Relaxed structures from a DFT study of an N vacancy near the interface of Si3N4 on the polar faces of Al0.25Ga0.75N

They can include metastable forms and reference structures, such as a clean host or a free molecule. Learned potentials proposed many of the starting structures, and made any amorphous part.

A periodic cell (Al20Ga55H21N145Si50, charge -1), relaxed in r2SCAN:
291
Lattice="11.4786 0 0 -0.4415 11.4701 0 -0.3003 -0.2072 23.7841" pbc="T T T"
H 7.284 10.259 0.029
N 10.199 1.114 0.519
N 0.019 6.56 0.641
N 9.208 4.348 0.745
N 6.091 5.001 0.661
N 6.99 1.932 0.801
N 2.108 8.839 0.85
N 10.548 9.613 0.847
N 4.285 11.031 0.766
N 3.812 2.646 0.865
N 0.743 3.428 0.929
N 8.293 7.321 0.943
N 5.224 8.001 0.895
N 1.626 0.351 0.982
N 3.081 5.746 0.955
N 7.452 10.369 1.018
Ga 8.738 2.442 1.248
Ga 5.695 3.199 1.307
Al 9.234 10.903 1.334
Ga 6.521 0.235 1.409
Al 0.391 1.596 1.413
Ga 7.792 5.506 1.405
Al 4.777 6.195 1.386
Ga 1.787 6.993 1.4
Ga 10.117 7.796 1.372
Al 0.824 10.124 1.428
Ga 3.351 0.84 1.451
Ga 2.577 4.035 1.478
Ga 10.955 4.803 1.469
Ga 6.967 8.576 1.539
Ga 3.889 9.283 1.483
N 9.214 10.891 3.25
N 0.348 1.699 3.317
N 8.785 2.471 3.266
N 5.654 3.291 3.323
N 4.817 6.289 3.347
N 10.09 7.799 3.324
N 0.848 10.026 3.34
N 6.514 0.165 3.367
N 3.481 0.91 3.399
N 2.569 4.015 3.425
N 10.963 4.798 3.369
N 7.815 5.504 3.357
N 1.73 7.071 3.392
N 3.885 9.281 3.414
N 6.933 8.572 3.451
Ga 1.68 0.396 3.931
Ga 6.978 1.985 3.9
Al 6.077 5.018 3.949
Al 3.044 5.789 3.916
Ga 10.533 9.608 3.941
Ga 10.079 1.199 3.956
Ga 3.911 2.718 3.971
Ga 0.804 3.47 3.987
Ga 9.183 4.248 3.953
Ga -0.038 6.57 4.008
Ga 8.312 7.294 3.97
Al 5.202 8.033 3.998
Al 2.131 8.816 4
Ga 7.437 10.394 3.963
Ga 4.337 11.103 4.029
N 6.095 5.019 5.847
N 2.992 5.818 5.848
N 1.686 0.434 5.903
N 10.083 1.203 5.907
N 6.974 1.937 5.889
N 3.89 2.727 5.924
N 0.769 3.518 5.938
N 9.239 4.277 5.909
N 8.322 7.334 5.911
N 5.179 8.103 5.885
N 2.157 8.827 5.902
N 10.524 9.629 5.889
N 7.409 10.432 5.918
N -0.038 6.535 5.956
N 4.361 11.104 5.984
Al 6.537 0.197 6.519
Ga 8.743 2.478 6.506
Ga 5.66 3.238 6.524
Ga 2.566 4.027 6.52
Al 10.972 4.777 6.522
Ga 7.858 5.534 6.49
Ga 4.766 6.293 6.507
Al 1.716 7.069 6.488
Ga 10.1 7.849 6.524
Ga 6.965 8.62 6.491
Al 3.886 9.344 6.516
Ga 0.821 10.12 6.547
Ga 9.197 10.893 6.54
Ga 3.448 0.945 6.555
Ga 0.374 1.715 6.558
N 6.526 0.216 8.426
N 10.983 4.781 8.418
N 7.813 5.546 8.429
N 1.718 7.083 8.377
N 6.937 8.62 8.439
N 3.915 9.322 8.406
N 3.414 1.001 8.52
N 0.405 1.698 8.526
N 8.743 2.497 8.451
N 5.619 3.28 8.488
N 2.604 3.999 8.486
N 4.816 6.305 8.469
N 10.096 7.902 8.464
N 0.833 10.184 8.516
N 9.199 10.909 8.49
Ga 9.189 4.307 9.019
Al 6.095 5.027 9.047
Ga -0.052 6.596 9.016
Ga 8.307 7.353 9.002
Al 5.215 8.08 9.011
Ga 10.076 1.233 9.099
Ga 6.967 1.999 9.087
Al 3.889 2.755 9.109
Ga 0.835 3.513 9.133
Ga 3.012 5.805 9.089
Ga 2.142 8.849 9.092
Ga 7.414 10.408 9.071
Ga 4.299 11.134 9.05
Al 1.706 0.453 9.15
Ga 10.544 9.685 9.178
N 9.185 4.327 10.941
N 6.116 5.012 10.943
N -0.034 6.65 10.936
N 8.341 7.39 10.91
N 5.207 8.087 10.893
N 10.059 1.311 11.04
N 3.891 2.781 11.014
N 2.951 5.85 11.04
N 7.415 10.431 11.033
N 4.252 11.065 10.99
N 1.667 0.472 11.059
N 7.026 2.004 11.061
N 0.813 3.51 11.138
N 2.165 8.815 11.052
N 10.537 9.761 11.191
Ga 10.957 4.879 11.523
Ga 6.981 8.61 11.53
Ga 6.448 0.191 11.576
Al 0.342 1.72 11.643
Al 8.779 2.595 11.566
Ga 5.655 3.25 11.642
Ga 7.851 5.634 11.569
Ga 4.769 6.279 11.553
Ga 10.092 7.909 11.607
Al 3.919 9.28 11.552
Ga 3.449 0.975 11.709
Al 1.647 7.085 11.655
Ga 9.12 11.043 11.741
Ga 2.596 4.075 11.813
Ga 0.921 10.144 11.816
H 0.226 1.525 13.222
H 3.61 1.125 13.274
N 6.098 0.104 13.413
N 8.954 2.977 13.365
N 10.785 5.23 13.448
N 6.985 8.312 13.413
N 8.059 5.79 13.482
N 4.992 6.146 13.456
N 1.358 7.21 13.519
N 9.982 7.834 13.506
N 4.051 8.757 13.473
N 2.937 4.338 13.696
N 1.525 9.925 13.722
N 9.037 0.045 13.761
N 5.567 3.209 13.768
H -0.03 4.559 13.874
Si 9.14 4.595 13.921
H 4.258 9.691 13.869
H 6.54 3.484 13.957
Si 8.382 7.433 14
Si 5.484 7.671 13.985
Si -0.225 6.86 14.141
Si 2.343 8.446 14.207
H 0.467 2.708 14.321
Si 4.532 4.723 14.274
H 9.333 11.024 14.335
Si 6.98 11.24 14.441
Si 5.66 1.436 14.472
Si 8.866 1.76 14.547
N 0.542 3.461 15.015
Si 0.849 10.7 15.024
N 7.298 1.432 15.148
Si 2.156 3.986 15.17
N 1.52 0.89 15.36
N 10.627 10.721 15.482
N 9.176 4.341 15.587
N 5.686 7.707 15.688
N 8.441 7.847 15.712
N 6.648 10.228 15.739
N 4.693 0.605 15.755
N 10.1 1.874 15.759
N 3.351 2.855 15.783
N -0.416 6.761 15.907
N 2.769 8.212 15.852
Si 10.596 3.494 16.022
N 4.676 4.942 16.031
Si -0.101 0.854 16.154
Si 3.015 1.277 16.152
H 8.978 5.114 16.209
N 1.926 5.316 16.307
Si 7.03 8.627 16.273
Si 4.32 8.064 16.556
N 1.228 10.099 16.628
Si 5.343 10.971 16.703
Si 9.755 7.534 16.778
Si 4.495 3.45 16.949
H 6.407 2.222 16.984
Si 3.408 5.513 17.148
Si 0.461 5.735 17.08
Si -0.409 10.198 17.089
N 4.277 9.708 17.157
Si 2.549 9.385 17.259
N 11.013 4.182 17.495
N 5.661 2.435 17.65
N -0.158 0.303 17.846
N 2.561 1.451 17.795
H 6.689 6.08 17.759
N 10.332 8.872 17.763
N 3.897 6.978 17.851
N 6.906 0.152 18
N 9.306 6.409 17.99
N 7.071 8.81 17.981
H 2.028 0.703 18.216
N 3.45 4.138 18.182
H 8.695 1.964 18.5
N 0.594 6.615 18.588
Si 7.803 5.937 18.712
Si 7.425 10.378 18.719
Si 2.616 2.808 18.867
Si 9.886 3.812 18.855
Si 5.957 1.254 19.001
N 9.575 2.117 18.99
N 2.374 9.11 18.961
N 8.203 4.317 19.103
Si 10.378 0.634 19.3
Si 10.491 6.424 19.275
Si 3.396 7.708 19.339
N 9.044 10.606 19.341
Si 6.478 8.187 19.543
Si 10.172 9.215 19.478
N 4.95 -0.023 19.743
N 1.155 2.913 19.845
N 3.762 2.344 20.021
N 10.617 4.848 19.995
N 4.836 8.289 19.994
Si 1.617 6.464 20.129
N 7.444 6.918 20.123
N 9.915 7.721 20.226
N 6.708 9.825 20.172
N 2.136 0.306 20.327
N 6.446 2.247 20.305
Si 1.797 10.057 20.318
Si 7.173 3.821 20.39
N 0.083 9.765 20.376
N 5.706 4.721 20.48
Si 3.75 0.763 20.63
Si 0.728 4.439 20.556
Si 4.856 9.929 20.625
Si 4.949 3.257 20.72
Si 1.098 1.508 20.945
N 10.98 0.823 21.03
H -0.289 10.528 20.959
Si 8.665 7.368 21.357
H 0.412 8.09 21.402
N 3.152 9.884 21.483
N 0.751 7.143 21.575
Si 7.282 10.103 21.787
N 8.376 0.262 22.033
N 7.476 4.115 22.104
H 7.559 0.853 22.223
N 8.207 8.752 22.212
N 5.545 10.216 22.247
N 4.043 0.914 22.319
N 4.46 3.588 22.338
N 0.585 4.692 22.29
N 9.494 6.013 22.31
Si 9.811 1.169 22.415
N 1.63 2.209 22.438
N 10.111 2.912 22.448
Si 5.8 4.78 22.487
H 5.651 6.261 22.464
Si -0.243 6.154 22.632
Si 9.003 4.32 22.759
Si 4.022 10.804 22.796
Si 3.392 2.373 22.927
Si 0.327 3.209 23.001
H 1.872 8.603 23.612
H 10.177 9.376 23.607
H 7.951 7.263 23.716
H 4.97 7.849 23.659

A periodic cell (Al20Ga55H21N145Si50, net moment 1 μB), relaxed in r2SCAN:
291
Lattice="11.4786 0 0 -0.4415 11.4701 0 -0.3003 -0.2072 23.7841" pbc="T T T"
H 7.286 10.262 0.027
N 10.192 1.129 0.524
N 0.006 6.567 0.629
N 9.185 4.349 0.731
N 6.986 1.941 0.792
N 3.826 2.678 0.841
N 6.104 4.997 0.765
N 2.108 8.847 0.845
N 10.549 9.626 0.843
N 4.286 11.042 0.764
N 0.737 3.436 0.922
N 3.087 5.755 0.941
N 8.293 7.33 0.948
N 5.229 8.002 0.898
N 1.625 0.366 0.965
N 7.453 10.377 1.016
Ga 8.739 2.441 1.269
Al 9.236 10.912 1.34
Ga 6.522 0.236 1.417
Ga 3.348 0.856 1.442
Al 0.388 1.605 1.416
Ga 5.684 3.152 1.4
Al 4.753 6.226 1.44
Ga 1.781 7.001 1.392
Ga 10.121 7.813 1.378
Al 0.827 10.138 1.425
Ga 2.571 4.049 1.478
Ga 10.948 4.809 1.461
Ga 7.842 5.53 1.469
Ga 6.969 8.588 1.548
Ga 3.886 9.294 1.486
N 0.348 1.708 3.315
N 8.781 2.479 3.273
N 10.091 7.81 3.325
N 0.851 10.039 3.335
N 9.214 10.9 3.251
N 6.515 0.176 3.368
N 3.482 0.925 3.387
N 5.654 3.294 3.357
N 2.569 4.025 3.42
N 10.958 4.806 3.36
N 7.818 5.514 3.387
N 4.814 6.297 3.365
N 1.729 7.077 3.383
N 3.886 9.29 3.413
N 6.933 8.581 3.456
Ga 1.681 0.406 3.938
Ga 6.985 1.983 3.935
Al 3.035 5.797 3.935
Ga 10.537 9.619 3.947
Ga 10.082 1.205 3.965
Ga 3.897 2.724 3.994
Ga 0.801 3.479 3.991
Ga 9.19 4.251 3.976
Al 6.077 5.029 3.979
Ga -0.039 6.578 4.011
Ga 8.317 7.314 3.991
Al 5.202 8.049 4.013
Al 2.13 8.824 4.001
Ga 7.439 10.403 3.973
Ga 4.335 11.114 4.032
N 1.688 0.443 5.904
N 10.085 1.212 5.91
N 6.976 1.944 5.905
N 3.888 2.736 5.934
N 0.769 3.527 5.938
N 9.241 4.284 5.92
N 6.095 5.027 5.862
N 2.991 5.826 5.856
N 8.323 7.345 5.922
N 5.18 8.112 5.892
N 2.157 8.835 5.9
N 10.527 9.638 5.891
N 7.41 10.441 5.923
N -0.038 6.543 5.956
N 4.36 11.114 5.983
Al 6.537 0.202 6.532
Ga 8.748 2.485 6.523
Ga 5.659 3.246 6.541
Ga 2.563 4.035 6.534
Al 10.975 4.786 6.532
Ga 7.861 5.543 6.505
Ga 4.764 6.304 6.522
Al 1.715 7.079 6.497
Ga 10.104 7.859 6.534
Ga 6.965 8.631 6.505
Al 3.885 9.353 6.523
Ga 9.199 10.901 6.548
Ga 3.447 0.952 6.567
Ga 0.376 1.723 6.565
Ga 0.823 10.13 6.553
N 6.527 0.223 8.433
N 10.985 4.789 8.425
N 7.815 5.554 8.438
N 1.719 7.092 8.382
N 6.939 8.628 8.446
N 3.916 9.331 8.41
N 3.415 1.008 8.526
N 0.407 1.706 8.529
N 8.746 2.504 8.461
N 5.62 3.287 8.497
N 2.604 4.007 8.493
N 4.817 6.314 8.477
N 10.098 7.911 8.469
N 0.836 10.193 8.519
N 9.202 10.917 8.494
Ga 9.192 4.315 9.03
Ga -0.049 6.604 9.023
Ga 8.31 7.362 9.011
Al 5.216 8.089 9.019
Ga 10.08 1.24 9.108
Ga 6.97 2.006 9.097
Al 3.89 2.762 9.117
Ga 0.836 3.521 9.143
Al 6.097 5.035 9.056
Ga 3.012 5.814 9.097
Ga 2.143 8.858 9.098
Ga 7.417 10.415 9.079
Ga 4.3 11.141 9.059
Al 1.708 0.461 9.158
Ga 10.547 9.693 9.184
N 9.188 4.334 10.949
N 6.118 5.019 10.949
N -0.031 6.658 10.941
N 8.344 7.397 10.917
N 5.209 8.095 10.899
N 10.062 1.318 11.047
N 3.894 2.788 11.02
N 2.953 5.857 11.044
N 7.419 10.438 11.037
N 4.254 11.073 10.995
N 1.671 0.481 11.067
N 7.029 2.01 11.067
N 0.815 3.517 11.145
N 2.168 8.823 11.055
N 10.541 9.769 11.194
Ga 10.96 4.887 11.528
Ga 6.984 8.618 11.534
Ga 6.452 0.196 11.576
Al 8.782 2.602 11.573
Ga 5.658 3.257 11.646
Ga 7.853 5.641 11.575
Ga 4.771 6.287 11.556
Ga 10.096 7.917 11.609
Al 3.922 9.288 11.557
Ga 3.454 0.983 11.715
Al 0.345 1.727 11.651
Al 1.651 7.093 11.658
Ga 9.124 11.05 11.745
Ga 2.599 4.082 11.815
Ga 0.924 10.151 11.819
H 0.227 1.529 13.229
H 3.629 1.136 13.281
N 6.102 0.103 13.412
N 8.955 2.984 13.374
N 6.988 8.32 13.418
N 10.788 5.239 13.451
N 8.062 5.798 13.488
N 4.997 6.152 13.459
N 1.365 7.217 13.521
N 9.987 7.844 13.508
N 4.055 8.763 13.479
N 2.943 4.343 13.696
N 1.529 9.932 13.725
N 9.039 0.053 13.766
N 5.57 3.212 13.771
H -0.025 4.568 13.873
Si 9.144 4.603 13.925
H 4.263 9.697 13.872
H 6.543 3.485 13.961
Si 8.387 7.44 13.998
Si 5.488 7.676 13.986
Si -0.22 6.869 14.138
Si 2.348 8.453 14.208
H 0.47 2.711 14.312
Si 4.538 4.727 14.272
H 9.334 11.029 14.338
Si 6.983 11.243 14.439
Si 5.656 1.435 14.462
Si 8.864 1.766 14.553
N 0.546 3.463 15.009
Si 0.848 10.705 15.023
N 7.294 1.434 15.152
Si 2.159 3.99 15.164
N 1.517 0.895 15.367
N 10.627 10.724 15.487
N 9.185 4.352 15.592
N 4.69 0.597 15.748
N 5.69 7.706 15.691
N 8.448 7.855 15.712
N 6.65 10.227 15.737
N 10.098 1.881 15.771
N 3.349 2.852 15.779
N -0.406 6.774 15.906
N 2.774 8.218 15.856
Si 10.605 3.5 16.016
N 4.678 4.941 16.034
Si 3.016 1.273 16.148
Si -0.103 0.858 16.155
H 8.999 5.132 16.209
N 1.933 5.325 16.299
Si 7.034 8.627 16.267
Si 4.324 8.063 16.557
N 1.232 10.107 16.629
Si 5.342 10.965 16.688
Si 9.764 7.546 16.771
H 6.386 2.198 16.946
Si 4.488 3.449 16.94
Si 3.41 5.513 17.146
Si 0.471 5.749 17.073
Si -0.403 10.202 17.091
N 4.284 9.707 17.168
Si 2.553 9.39 17.253
N 11.036 4.188 17.488
N 5.655 2.423 17.628
H 6.731 6.06 17.681
N 2.583 1.436 17.804
N 10.335 8.879 17.768
N -0.153 0.305 17.852
N 3.9 6.977 17.856
N 6.915 0.151 17.993
N 9.321 6.418 17.981
N 7.077 8.807 17.98
H 2.037 0.689 18.21
N 3.431 4.128 18.171
H 8.758 1.972 18.424
N 0.6 6.627 18.587
Si 7.814 5.93 18.666
Si 7.43 10.375 18.716
Si 9.938 3.81 18.848
Si 2.599 2.803 18.859
Si 5.954 1.251 18.956
N 9.589 2.119 18.996
N 2.375 9.122 18.961
N 8.261 4.322 19.09
Si 10.385 0.634 19.302
Si 10.495 6.433 19.269
Si 3.391 7.719 19.334
N 9.043 10.61 19.355
Si 6.469 8.184 19.529
Si 10.169 9.219 19.478
N 4.963 0.008 19.749
N 1.135 2.912 19.834
N 5.714 4.64 19.981
N 10.635 4.86 19.993
N 4.832 8.293 19.999
N 3.719 2.373 20.065
Si 1.614 6.476 20.125
N 7.408 6.878 20.105
N 9.889 7.723 20.22
N 6.705 9.822 20.167
N 2.134 0.313 20.334
N 6.418 2.305 20.261
Si 7.217 3.839 20.339
Si 1.794 10.065 20.315
N 0.082 9.762 20.382
Si 3.747 0.774 20.635
Si 0.739 4.447 20.553
Si 4.856 9.938 20.622
Si 4.94 3.295 20.669
Si 1.096 1.516 20.944
N 10.979 0.828 21.043
H -0.291 10.515 20.976
Si 8.64 7.351 21.341
H 0.397 8.096 21.396
N 3.158 9.909 21.477
N 0.73 7.147 21.566
Si 7.275 10.09 21.784
N 8.371 0.252 22.052
N 7.408 4.137 22.077
N 8.167 8.718 22.209
N 5.545 10.223 22.247
N 4.063 0.934 22.319
N 4.535 3.62 22.3
N 0.577 4.699 22.286
H 5.597 6.044 22.294
N 9.466 5.995 22.293
H 7.573 0.789 22.412
Si 9.808 1.169 22.417
N 1.646 2.239 22.427
N 10.086 2.92 22.442
Si -0.26 6.156 22.622
Si 8.975 4.321 22.745
Si 5.832 4.673 22.8
Si 4.027 10.816 22.796
Si 3.406 2.391 22.903
Si 0.32 3.22 22.997
H 1.872 8.615 23.607
H 10.187 9.388 23.603
H 7.954 7.269 23.719
H 4.965 7.854 23.661

A periodic cell (Al20Ga55H21N145Si50, charge -1), relaxed in r2SCAN:
291
Lattice="11.4786 0 0 -0.4415 11.4701 0 -0.3003 -0.2072 23.7841" pbc="T T T"
H 7.248 10.294 0.014
N 10.175 1.156 0.504
N 0.016 6.59 0.591
N 9.141 4.385 0.682
N 6.972 1.966 0.787
N 3.808 2.703 0.828
N 6.069 5.017 0.765
N 2.104 8.871 0.837
N 10.543 9.648 0.825
N 4.289 11.066 0.757
N 0.706 3.457 0.897
N 8.28 7.353 0.922
N 5.217 8.024 0.904
N 1.616 0.387 0.97
N 3.072 5.777 0.95
N 7.444 10.399 1.001
Ga 8.73 2.47 1.234
Ga 10.117 7.828 1.338
Al 9.226 10.935 1.315
Ga 6.513 0.259 1.407
Ga 3.346 0.878 1.417
Al 0.373 1.626 1.393
Ga 5.665 3.177 1.38
Ga 10.918 4.836 1.414
Ga 7.812 5.553 1.443
Al 4.738 6.249 1.442
Ga 1.77 7.026 1.38
Al 0.82 10.157 1.412
Ga 2.547 4.066 1.455
Ga 6.962 8.612 1.534
Ga 3.881 9.323 1.477
N 9.209 10.914 3.235
N 0.34 1.724 3.3
N 8.775 2.497 3.254
N 5.645 3.308 3.348
N 10.945 4.824 3.326
N 10.085 7.823 3.298
N 0.846 10.05 3.326
N 6.513 0.191 3.362
N 3.479 0.939 3.374
N 2.557 4.037 3.406
N 7.808 5.531 3.369
N 4.806 6.313 3.367
N 1.722 7.094 3.378
N 6.93 8.595 3.445
N 3.882 9.306 3.409
Ga 1.677 0.421 3.915
Ga 10.074 1.219 3.946
Ga 6.981 2 3.918
Al 3.027 5.81 3.92
Ga 10.532 9.63 3.929
Ga 3.889 2.737 3.979
Ga 0.788 3.496 3.968
Ga 9.182 4.268 3.954
Al 6.071 5.042 3.967
Ga -0.048 6.59 3.991
Ga 8.314 7.326 3.973
Al 5.199 8.064 4.004
Al 2.126 8.838 3.993
Ga 7.437 10.417 3.961
Ga 4.331 11.13 4.023
N 2.991 5.832 5.846
N 1.689 0.448 5.89
N 10.085 1.217 5.898
N 6.978 1.95 5.895
N 3.888 2.741 5.924
N 0.767 3.534 5.923
N 9.242 4.292 5.904
N 6.097 5.034 5.854
N -0.038 6.548 5.941
N 8.326 7.351 5.91
N 5.183 8.12 5.886
N 2.159 8.842 5.894
N 10.528 9.642 5.88
N 7.412 10.446 5.915
N 4.363 11.12 5.977
Al 6.54 0.207 6.524
Ga 8.75 2.491 6.511
Ga 5.661 3.251 6.529
Ga 2.562 4.041 6.521
Al 10.975 4.793 6.521
Ga 7.863 5.55 6.496
Ga 4.766 6.311 6.514
Al 1.716 7.085 6.487
Ga 10.106 7.864 6.528
Ga 6.968 8.635 6.499
Al 3.888 9.358 6.518
Ga 0.825 10.135 6.545
Ga 9.202 10.905 6.539
Ga 3.448 0.955 6.557
Ga 0.378 1.727 6.551
N 6.537 0.218 8.428
N 10.992 4.79 8.415
N 7.824 5.554 8.431
N 1.728 7.091 8.374
N 6.947 8.625 8.442
N 3.926 9.327 8.405
N 3.423 1.002 8.518
N 0.416 1.7 8.52
N 8.755 2.504 8.451
N 5.63 3.286 8.488
N 2.611 4.005 8.482
N 4.828 6.314 8.472
N 10.108 7.908 8.466
N 0.846 10.188 8.514
N 9.211 10.912 8.488
Ga 9.2 4.314 9.027
Ga -0.036 6.602 9.024
Ga 8.318 7.36 9.013
Al 5.225 8.088 9.026
Ga 10.087 1.235 9.101
Ga 6.979 2.001 9.09
Al 3.899 2.756 9.103
Ga 0.842 3.516 9.131
Al 6.107 5.034 9.053
Ga 3.023 5.813 9.092
Ga 2.157 8.854 9.103
Ga 7.427 10.409 9.08
Ga 4.31 11.135 9.06
Al 1.718 0.453 9.157
Ga 10.559 9.691 9.187
N 9.203 4.327 10.946
N 6.134 5.01 10.947
N -0.005 6.65 10.943
N 8.358 7.39 10.919
N 5.225 8.09 10.908
N 10.072 1.306 11.04
N 3.909 2.771 11
N 2.973 5.848 11.037
N 7.436 10.423 11.039
N 4.27 11.058 10.997
N 1.688 0.462 11.069
N 7.045 1.996 11.059
N 0.825 3.502 11.129
N 2.192 8.81 11.059
N 10.563 9.76 11.198
Ga 10.978 4.878 11.53
Ga 6.469 0.181 11.582
Al 0.357 1.711 11.643
Al 8.796 2.592 11.571
Ga 5.672 3.24 11.638
Ga 7.869 5.634 11.584
Ga 4.79 6.282 11.568
Ga 10.115 7.907 11.611
Ga 6.998 8.605 11.558
Al 3.94 9.275 11.595
Ga 3.472 0.972 11.709
Al 1.68 7.083 11.675
Ga 2.613 4.064 11.789
Ga 0.955 10.126 11.849
Ga 9.14 11.037 11.753
H 0.227 1.502 13.215
H 3.667 1.123 13.276
N 6.114 0.056 13.414
N 8.97 2.969 13.37
N 7.011 8.303 13.442
N 10.813 5.226 13.451
N 8.092 5.795 13.494
N 5.02 6.132 13.466
N 1.413 7.186 13.541
N 10.023 7.831 13.504
N 4.087 8.729 13.524
N 5.581 3.17 13.737
N 2.96 4.296 13.658
N 1.584 9.876 13.749
N 9.052 0.024 13.776
H 6.552 3.433 13.948
H -0.008 4.546 13.875
Si 9.167 4.59 13.925
H 4.291 9.662 13.921
Si 8.425 7.438 14.017
Si 5.516 7.648 14.038
Si -0.179 6.857 14.139
Si 4.554 4.683 14.234
H 0.457 2.658 14.3
Si 2.404 8.392 14.297
H 9.344 11 14.346
Si 5.646 1.387 14.46
Si 6.99 11.22 14.459
Si 8.87 1.747 14.551
N 0.546 3.421 14.982
Si 0.893 10.657 15.039
N 7.295 1.421 15.133
Si 2.165 3.929 15.12
N 1.518 0.861 15.338
N 10.674 10.665 15.523
N 9.206 4.335 15.589
N 3.337 2.778 15.736
N 5.734 7.697 15.739
N 8.509 7.881 15.723
N 4.691 0.535 15.755
N 10.108 1.848 15.761
N 6.659 10.23 15.772
N -0.348 6.794 15.897
Si 10.62 3.468 16.015
N 4.688 4.859 15.971
N 2.842 8.101 15.955
Si -0.093 0.815 16.145
Si 3.015 1.204 16.139
H 9.056 5.133 16.192
N 1.941 5.28 16.229
Si 7.08 8.634 16.286
N 1.341 10.076 16.613
Si 4.386 7.999 16.695
Si 5.335 10.932 16.749
Si 9.856 7.606 16.77
H 6.388 2.168 16.931
Si 4.469 3.384 16.891
Si 3.423 5.458 17.056
Si 0.511 5.727 17.053
Si -0.277 10.201 17.139
N 4.326 9.646 17.28
Si 2.568 9.309 17.428
N 11.04 4.183 17.475
N 5.652 2.415 17.597
H 6.853 6.209 17.629
N 2.614 1.373 17.797
N 10.431 8.899 17.817
N -0.11 0.318 17.858
N 4.084 6.769 17.903
N 6.917 0.199 18.027
N 9.457 6.455 17.962
N 7.156 8.841 17.99
N 3.387 4.067 18.096
H 2.179 0.586 18.26
H 8.692 1.989 18.457
Si 7.942 6.045 18.604
N 0.736 6.579 18.569
Si 7.446 10.424 18.724
Si 2.547 2.758 18.818
Si 9.889 3.846 18.838
Si 5.938 1.328 19.004
N 9.563 2.15 18.96
N 8.189 4.412 19.05
N 2.206 9.131 19.023
Si 10.39 0.672 19.284
Si 10.622 6.465 19.271
N 9.057 10.641 19.357
Si 6.582 8.218 19.546
Si 10.221 9.264 19.529
Si 4.263 6.544 19.64
N 4.987 0.039 19.792
N 1.08 2.878 19.789
N 10.635 4.878 19.968
N 5.336 5.02 20.026
N 3.639 2.405 20.072
Si 1.814 6.413 20.072
N 7.531 6.907 20.07
N 4.97 8.078 20.061
N 6.28 2.569 20.217
Si 7.003 4.13 20.245
N 9.983 7.735 20.221
N 6.687 9.848 20.151
Si 1.777 10.041 20.33
N 2.14 0.31 20.376
Si 0.753 4.444 20.5
N 0.05 9.799 20.54
Si 3.747 0.801 20.645
Si 4.778 3.478 20.592
Si 4.793 9.819 20.616
Si 1.088 1.515 20.935
N 10.952 0.874 21.034
H -0.318 10.556 21.118
Si 8.721 7.38 21.324
H 0.547 8.066 21.326
N 0.853 7.106 21.5
N 3.176 9.892 21.502
Si 7.261 10.106 21.766
N 8.336 0.283 22.025
N 7.306 4.36 22.003
N 0.582 4.69 22.247
N 8.204 8.753 22.166
N 5.546 10.181 22.245
N 4.073 0.962 22.33
N 4.445 3.703 22.278
N 9.506 6.029 22.268
H 7.529 0.823 22.358
Si 9.771 1.209 22.374
N 1.616 2.245 22.422
N 10.02 2.961 22.417
H 5.446 6.178 22.428
Si -0.203 6.166 22.564
Si 8.911 4.385 22.68
Si 5.731 4.773 22.788
Si 4.044 10.83 22.776
Si 3.387 2.42 22.881
Si 0.282 3.231 22.964
H 1.877 8.642 23.599
H 10.189 9.416 23.584
H 7.936 7.292 23.692
H 4.95 7.875 23.667
